Relaxed structures: CuSn with Ag on 1 of 10 Cu sites

The cell and atoms relaxed within their starting symmetry. The learned potential PET-MAD chose the sites of any additives.

The crystal (AgCu9Sn10), relaxed in r2SCAN:
{"group": "P-1", "cell": {"a": 6.561, "b": 7.222, "c": 8.811, "alpha": 65.82, "beta": 89.8, "gamma": 89.92}, "sites": [["Ag", "1b", 0, 0, 0.5], ["Cu", "1h", 0.5, 0.5, 0.5], ["Cu", "2i", 0.1019, 0.7034, 0.0996], ["Cu", "2i", 0.1982, 0.4, 0.6993], ["Cu", "2i", 0.304, 0.1074, 0.2922], ["Cu", "2i", 0.3989, 0.8, 0.901], ["Sn", "2i", 0.049, 0.6715, 0.8116], ["Sn", "2i", 0.1574, 0.7102, 0.395], ["Sn", "2i", 0.2505, 0.0839, 0.9976], ["Sn", "2i", 0.3644, 0.1209, 0.601], ["Sn", "2i", 0.4532, 0.4843, 0.1992]]}
